Relaxed surfaces of KBa4Sr3Bi3Te3 (R3)

Miller indices refer to the conventional cell with roughly a = 14.5 Å, c = 9.0 Å. A slab's termination, or an adsorbate's site, needn't be the most stable one. Unless it was free, the lattice is the bulk crystal's, which may come from another functional.

A (02-21) slab (8 Ba, 6 Bi, 2 K, 6 Sr and 6 Te atoms), relaxed in r2SCAN+rVV10 with the first 12 atoms held:
28
Lattice="10.3268 0 0 -0.1457 10.3258 0 0 0 26.0479" pbc="T T F"
Te 2.502 5.063 11.086
Ba 1.911 1.707 11.548
Ba 3.337 8.385 11.542
Te -0.01 8.838 12.187
Bi 5.214 1.157 12.429
Ba 8.537 1.764 12.986
Ba 7.008 8.37 13.062
Bi 7.943 5.08 13.601
Sr 4.635 4.237 14.068
Sr 0.847 5.826 14.266
Bi 3.934 7.458 14.824
Te 1.489 2.537 14.876
Ba 1.556 3.262 7.953
Bi 2.807 0.198 8.471
Sr 9.815 9.732 9.072
Sr 5.996 0.539 9.277
Bi 8.912 2.546 9.448
Te 7.063 7.821 9.535
K 5.879 4.483 10.304
Sr 9.465 5.742 10.734
Sr 4.696 0.573 15.602
K 0.665 9.363 15.833
Te 7.71 10.178 15.935
Ba 7.036 6.818 16.697
Ba 8.927 3.125 16.794
Te 5.508 3.47 17.161
Bi 10.189 6.225 17.543
Ba 3.029 5.654 17.786

A (02-21) slab (8 Ba, 6 Bi, 2 K, 6 Sr and 6 Te atoms), relaxed in r2SCAN+rVV10 with the first 12 atoms held:
28
Lattice="10.3268 0 0 -0.1457 10.3258 0 0 0 25.8825" pbc="T T F"
K 5.914 4.351 11.068
Sr 9.531 5.681 11.132
Te 2.502 5.063 11.719
Ba 1.911 1.707 12.181
Ba 3.337 8.385 12.175
Te -0.01 8.838 12.82
Bi 5.214 1.157 13.062
Ba 8.537 1.764 13.619
Ba 7.008 8.37 13.696
Bi 7.943 5.08 14.234
Sr 4.635 4.237 14.702
Sr 0.847 5.826 14.899
Ba 3.627 7.735 7.961
Bi 0.494 6.668 8.159
Ba 1.299 3.423 8.377
Bi 2.981 0.443 9.135
Sr 9.994 9.493 9.517
Sr 6.131 0.584 9.976
Bi 8.961 2.334 10.257
Te 6.499 7.707 10.297
Te 1.451 2.629 15.668
Bi 3.669 7.592 15.657
K 0.742 9.599 16.143
Sr 4.719 0.573 16.265
Te 7.741 9.908 16.773
Ba 8.654 2.832 17.26
Ba 6.376 6.685 17.373
Te 5.458 3.448 17.831

A (01-12) slab (12 Ba, 9 Bi, 3 K, 9 Sr and 9 Te atoms), relaxed in r2SCAN+rVV10 with the first 16 atoms held:
42
Lattice="8.9011 0 0 0 14.501 0 0 0 28.4972" pbc="T T F"
Ba 2.059 9.808 12.068
Sr 6.411 11.994 12.165
Sr 4.815 3.487 12.741
Ba 0.327 3.63 12.693
Bi 6.945 0.823 13.23
Te 2.486 6.286 13.156
Ba 5.061 8.314 14.198
Sr 0.731 13.521 14.216
Te 8.312 10.103 14.266
Bi 3.779 11.735 14.373
Te 6.741 5.362 14.833
Bi 2.439 1.943 14.857
Ba 5.037 0 15.952
K 0.605 7.25 16.002
Ba 8.05 2.558 16.332
Sr 3.5 4.744 16.43
Sr 0.174 5.089 8.277
Ba 3.267 10.941 8.52
Bi 1.148 8.161 8.806
Sr 7.728 10.558 8.816
Te 5.739 13.157 8.827
Ba 7.897 1.034 9.886
Te 2.179 3.134 9.85
Sr 3.756 6.244 9.99
Bi 6.606 4.399 10.138
Te 0.809 12.564 10.539
Bi 5.324 9.166 10.657
K 3.541 0.15 11.271
Ba 7.978 7.232 11.645
Ba 6.439 10.989 16.907
Sr 1.957 10.917 17.317
Te 8.637 13.646 17.396
Bi 4.049 8.064 17.694
Sr 6.791 6.044 18.327
Ba 2.352 1.265 18.48
Te 5.342 2.929 18.455
Bi 0.809 4.352 18.662
Te 4.205 12.733 19.116
Bi 8.354 9.14 19.2
K 6.807 0.319 20.021
Ba 1.86 7.03 20.142
Ba 5.303 9.796 20.384

A (10-10) slab (24 Ba, 18 Bi, 6 K, 18 Sr and 18 Te atoms), relaxed in r2SCAN+rVV10 with the first 32 atoms held:
84
Lattice="14.501 0 0 0 18.1371 0 0 0 28.3582" pbc="T T F"
Ba 6.187 1.924 11.979
Ba 6.187 10.993 11.979
Sr 8.23 6.401 12.086
Sr 8.23 15.469 12.086
Sr 11.014 3.378 12.242
Ba 3.621 7.97 12.223
Sr 11.014 12.446 12.242
Ba 3.621 17.039 12.223
Te 9.139 0.756 13.343
Te 9.139 9.824 13.343
Bi 5.307 5.217 13.475
Bi 5.307 14.286 13.475
Sr 2.507 3.378 13.939
Sr 2.507 12.446 13.939
Bi 13.678 2.194 14.079
Te 0.964 6.801 14.097
Ba 11.943 7.97 14.065
Bi 13.678 11.263 14.079
Te 0.964 15.87 14.097
Ba 11.943 17.039 14.065
Bi 10.016 5.217 14.899
Bi 10.016 14.286 14.899
Te 4.398 0.756 15.013
Te 4.398 9.824 15.013
Ba 7.25 3.305 15.546
K 7.25 7.786 15.546
Ba 7.25 12.374 15.546
K 7.25 16.855 15.546
Ba 13.438 4.947 16.165
Ba 13.438 14.016 16.165
Sr 0.98 0.355 16.272
Sr 0.98 9.424 16.272
Ba 10.635 4.989 8.254
Ba 10.559 14.231 8.276
Sr 3.815 0.18 8.423
Sr 3.973 9.267 8.399
Sr 0.865 12.813 8.388
Bi 12.456 11.595 9.109
Te 1.893 15.804 9.149
Bi 12.284 2.344 9.165
Te 1.997 7.018 9.247
Bi 6.579 17.215 9.681
Ba 4.809 5.032 9.805
Bi 6.629 8.2 9.754
Ba 4.984 14.151 9.818
Sr 9.592 0.613 9.93
Sr 9.667 9.645 9.89
Te 8.161 3.762 10.033
Te 8.253 12.761 10.053
Bi 2.82 11.406 10.571
Bi 2.883 2.182 10.706
K 0.082 4.649 10.811
Te 11.504 6.99 10.777
Ba 14.339 0.381 10.943
Te 11.461 15.979 10.856
Ba 14.365 9.29 10.957
K 14.333 14.018 11.546
Sr 3.753 6.388 16.509
Ba 10.928 10.925 16.542
Sr 3.738 15.535 16.498
Ba 10.867 1.932 16.823
Te 1.859 3.79 17.49
Te 1.842 12.916 17.506
Bi 12.672 8.233 17.69
Bi 12.751 17.258 17.695
Sr 9.875 15.692 17.994
Sr 9.882 6.288 18.112
Ba 4.695 2.135 18.228
Bi 6.542 5.18 18.249
Ba 4.581 11.12 18.203
Te 7.979 0.521 18.288
Te 7.993 9.631 18.386
Bi 6.65 14.111 18.48
Bi 2.74 8.455 19.218
Bi 2.822 17.478 19.206
Te 12.015 4.05 19.287
Te 11.755 13.117 19.331
Ba 0.192 6.193 19.577
Ba 0.243 15.305 19.603
K 14.421 1.653 19.728
K 14.331 10.685 19.72
Sr 8.767 12.227 19.961
Ba 5.968 16.814 20.24
Ba 5.84 7.573 20.256

A (3-1-21) slab (12 Ba, 9 Bi, 3 K, 9 Sr and 9 Te atoms), relaxed in r2SCAN+rVV10 with the first 16 atoms held:
42
Lattice="8.9011 0 0 -0.169 14.706 0 0 0 28.166" pbc="T T F"
Ba 4.892 8.194 11.855
Ba 1.89 10.784 12.105
Sr 6.552 3.461 12.19
Bi 3.865 5.207 13.272
Te 8.143 9.016 13.446
Te 5.397 0.68 13.783
Te 0.582 13.471 13.806
Ba 1.957 2.433 13.898
Sr 6.242 11.777 14.055
Bi 3.61 9.728 14.919
Bi 8.26 4.344 15.049
Sr 1.735 6.946 15.348
Ba 6.148 7.058 15.449
K 3.346 13.385 16.025
Ba 7.972 0.773 16.061
Ba 4.97 3.363 16.311
Ba 7.899 3.578 8.158
Sr 3.305 10.73 8.38
Bi 0.77 12.476 9.062
Te 5.393 1.928 9.382
Te 6.544 6.205 9.637
Te 2.217 7.937 9.615
Ba 7.937 9.581 9.56
Sr 3.502 4.641 9.959
Bi 0.814 2.58 10.701
Bi 5.279 11.633 10.805
Sr 7.544 14.339 10.837
Ba 3.022 14.538 10.817
K 0.401 6.075 11.845
Sr 0.583 10.818 16.384
Bi 6.832 12.55 17.49
Te 2.344 1.46 17.615
Sr 0.512 4.209 18.119
Ba 5.038 9.801 18.076
Te 3.421 6.265 18.179
Te 8.064 7.697 18.2
Sr 4.628 14.427 19.205
Bi 6.956 2.235 19.287
Bi 2.469 11.682 19.428
Ba 0.112 14.195 19.646
Ba 1.634 8.531 20.091
K 5.991 5.386 20.16

A (3-2-12) slab (16 Ba, 12 Bi, 4 K, 12 Sr and 12 Te atoms), relaxed in r2SCAN+rVV10 with the first 23 atoms held:
56
Lattice="10.3268 0 0 5.0177 16.2582 0 0 0 28.0904" pbc="T T F"
Ba 7.075 10.31 11.858
Bi 13.106 14.16 12.734
Sr 4.513 3.954 12.88
Bi 10.377 10.068 12.869
Ba 8.646 6.849 13.011
Bi 4.08 0.545 13.139
Sr 6.01 15.079 13.127
K 0.897 2.672 13.242
Ba 3.374 10.821 13.203
Sr 9.798 13.509 13.445
Te 5.299 7.483 13.478
Te 7.811 3.555 13.633
Ba 12.317 7.317 14.457
Te 6.653 12.153 14.75
Ba 7.22 0.519 15.137
Bi 2.925 4.369 16.012
Bi 0.196 0.277 16.147
Sr 9.676 10.421 16.159
Ba 13.81 13.316 16.29
Sr 6.156 5.288 16.406
Bi 9.244 7.012 16.418
Ba 3.52 1.029 16.482
K 6.06 9.139 16.521
Ba 6.554 10.533 7.905
Te 11.577 15.197 8.396
Ba 2.022 3.914 8.664
Bi 8.015 7.813 9.325
Bi 5.142 3.609 9.537
Bi 3.69 10.244 9.603
Sr 14.282 13.855 9.631
Ba 3.586 0.134 9.679
Te 10.529 1.36 9.925
K 10.757 12.339 9.862
Ba 8.413 4.374 9.997
Sr 11.135 8.577 10.083
Te 7.252 13.228 10.074
Sr 4.827 7.057 10.207
Ba 7.18 0.818 11.103
Te 11.802 5.691 11.385
Te 12.951 9.998 16.715
Te 10.45 13.915 16.693
Sr 9.938 3.7 16.766
Te 6.876 2.46 18.012
Ba 7.261 13.654 18.219
Ba 12.219 6.963 18.404
Sr 11.542 11.806 19.217
Sr 10.24 0.736 19.432
Bi 5.097 7.001 19.439
Bi 8.54 10.513 19.373
Ba 3.894 3.642 19.67
K 11.334 15.755 19.745
Ba 8.412 6.963 19.806
Bi 14.333 13.489 19.802
Te 3.066 0.3 19.873
Te 10.749 4.171 19.928
Sr 5.346 10.322 20.144

A (4-3-11) slab (16 Ba, 12 Bi, 4 K, 12 Sr and 12 Te atoms), relaxed in r2SCAN+rVV10 with the first 24 atoms held:
56
Lattice="10.3268 0 0 4.8721 16.3945 0 0 0 27.8823" pbc="T T F"
Te 6.361 7.465 11.495
K 10.786 12.255 11.752
Te 7.374 11.874 12.639
Bi 4.777 15.918 12.641
Ba 3.192 5.939 12.675
Sr 9.507 8.785 12.836
Ba 6.929 0.536 12.872
Bi 3.789 2.534 12.876
Sr 4.076 12.632 13.03
Ba 6.862 4.498 13.159
Te 10.171 5.478 13.314
Ba 8.1 15.591 13.397
Bi 12.815 9.504 13.479
Sr 5.719 9.121 14.403
Te 11.379 14.059 14.747
K 10.932 2.455 15.004
Te 7.52 2.074 15.89
Bi 4.923 6.117 15.892
Ba 8.209 12.533 15.926
Ba 11.947 7.13 16.123
Bi 8.807 9.128 16.127
Sr 14.525 15.379 16.088
Sr 4.222 2.831 16.281
Ba 11.88 11.092 16.411
Sr 11.197 12.368 8.234
Te 1.554 0.892 8.448
K 5.627 5.593 8.587
Ba 13.597 16.163 9.235
Bi 9.933 9.518 9.274
Te 2.336 5.36 9.418
Bi 3.89 12.375 9.36
Sr 4.407 1.965 9.682
Ba 6.72 10.279 9.787
Bi 7.704 3.072 9.996
Sr 9.512 6.086 9.974
Ba 6.753 14.384 9.984
Te 10.228 15.094 9.966
Ba 2.849 8.961 10.066
Sr 11.051 2.615 11.096
Te 4.864 12.069 16.523
Ba 8.213 5.764 16.738
Bi 7.495 16.045 16.707
Te 11.405 4.268 17.943
Sr 10.69 15.734 17.971
K 5.78 9.068 18.264
Te 12.798 8.89 19.109
Sr 4.269 5.646 19.243
Bi 9.682 12.502 19.158
Ba 6.464 13.747 19.158
Sr 9.534 8.985 19.438
Ba 1.649 1.412 19.459
Te 4.836 2.293 19.54
Ba 8.073 2.942 19.451
Bi 13.893 15.685 19.514
Bi 7.44 6.395 20.01
Ba 12.803 12.356 20.167

A (0001) slab (16 Ba, 12 Bi, 4 K, 12 Sr and 12 Te atoms), relaxed in r2SCAN+rVV10 with the first 28 atoms held:
56
Lattice="14.501 0 0 7.2505 12.5582 0 0 0 29.5289" pbc="T T F"
Bi 5.307 2.114 12.106
Bi 10.016 3.539 12.106
Bi 6.428 6.905 12.106
Ba 13.438 4.805 12.376
Ba 18.122 9.235 12.376
Ba 11.943 11.077 12.376
K 0 0 12.56
Te 16.389 6.169 13.545
Te 11.649 7.839 13.545
Te 15.465 11.109 13.545
Sr 11.014 0.882 13.946
Sr 2.507 2.579 13.946
Sr 8.23 9.098 13.946
Ba 7.25 4.186 14.018
Bi 13.678 2.719 15.129
Bi 19.808 10.486 15.129
Bi 10.016 11.911 15.129
Ba 6.187 0.619 15.399
Ba 10.871 5.049 15.399
Ba 4.693 6.891 15.399
K 14.501 8.372 15.583
Te 9.139 1.983 16.568
Te 4.398 3.653 16.568
Te 8.214 6.923 16.568
Ba 0 0 17.041
Sr 15.481 4.912 16.969
Sr 11.014 9.254 16.969
Sr 17.008 10.951 16.969
Sr 15.284 5.397 8.072
Sr 11.533 9.182 8.072
Sr 16.686 10.538 8.072
Bi 12.333 6.212 8.997
Bi 17.455 7.575 8.997
Bi 13.714 11.329 8.997
Ba 3.64 0.859 9.389
Ba 11.937 2.722 9.389
Ba 6.175 8.976 9.389
Te 15.492 2.925 10.167
Te 9.288 10.237 10.167
Te 18.722 11.954 10.167
Sr 8.161 0.815 11.086
Sr 3.876 5.083 11.086
Sr 9.714 6.66 11.086
Ba 14.501 8.372 11.115
Bi 12.547 6.303 18.018
Bi 17.27 7.715 18.018
Bi 13.686 11.099 18.018
K 7.25 4.186 18.404
Ba 3.633 0.677 18.573
Ba 12.098 2.808 18.573
Ba 6.02 9.073 18.573
Te 15.397 2.593 19.354
Te 9.048 10.486 19.354
Te 19.058 12.038 19.354
Ba 14.501 8.372 19.825
K 0 0 21.327

A (13-41) slab (16 Ba, 12 Bi, 4 K, 12 Sr and 12 Te atoms), relaxed in r2SCAN+rVV10 with the first 24 atoms held:
56
Lattice="10.3268 0 0 4.8721 16.3945 0 0 0 28.0511" pbc="T T F"
Sr 4.635 1.021 11.488
Ba 12.092 9.215 11.551
Te 6.361 15.548 11.719
Ba 7.008 5.261 11.835
Sr 9.385 13.317 11.806
Sr 0.847 2.468 12.176
Bi 5.068 8.415 12.214
Te 12.683 12.546 12.169
Ba 8.392 8.816 12.933
Bi 3.934 3.841 13.22
Ba 13.519 15.555 13.648
Te 10.171 15.782 14.403
K 11.078 5.48 14.578
Bi 7.797 11.77 14.561
Sr 4.489 10.822 14.74
Ba 7.075 2.621 14.803
Te 11.671 8.954 14.971
Sr 4.367 6.723 15.058
Ba 6.862 15.062 15.086
Te 7.666 5.952 15.421
Sr 11.028 12.269 15.428
Bi 10.377 1.821 15.466
Ba 3.374 2.222 16.185
Bi 14.116 13.642 16.472
K 5.539 2.276 7.887
Bi 12.768 8.432 8.132
Te 4.742 12.692 8.113
Ba 11.659 11.773 8.195
Te 6.901 5.747 8.376
Ba 7.064 15.271 8.369
Sr 9.62 7.772 8.582
Sr 5.559 9.339 8.873
Te 2.157 2.427 8.989
Sr 9.477 3.758 9.01
Bi 10.288 15.119 9
Ba 13.508 15.17 9.825
Ba 3.385 5.669 9.971
Bi 8.767 10.55 9.96
Bi 7.949 1.922 11.297
Te 10.398 5.95 11.3
K 5.754 12.075 11.383
Ba 8.56 8.945 16.983
Te 5.096 9.283 17.749
Sr 9.803 4.304 17.923
K 10.7 15.178 17.941
Sr 9.671 0.126 18.036
Ba 7.143 12.467 18.037
Bi 3.009 4.982 18.106
Te 6.949 2.2 18.443
Sr 6.21 5.993 18.527
Ba 12.017 8.15 18.578
Bi 10.359 11.553 18.713
Te 7.406 16.036 18.699
Ba 13.547 11.84 19.213
Bi 9.087 6.869 19.712
Ba 3.996 2.417 20.066
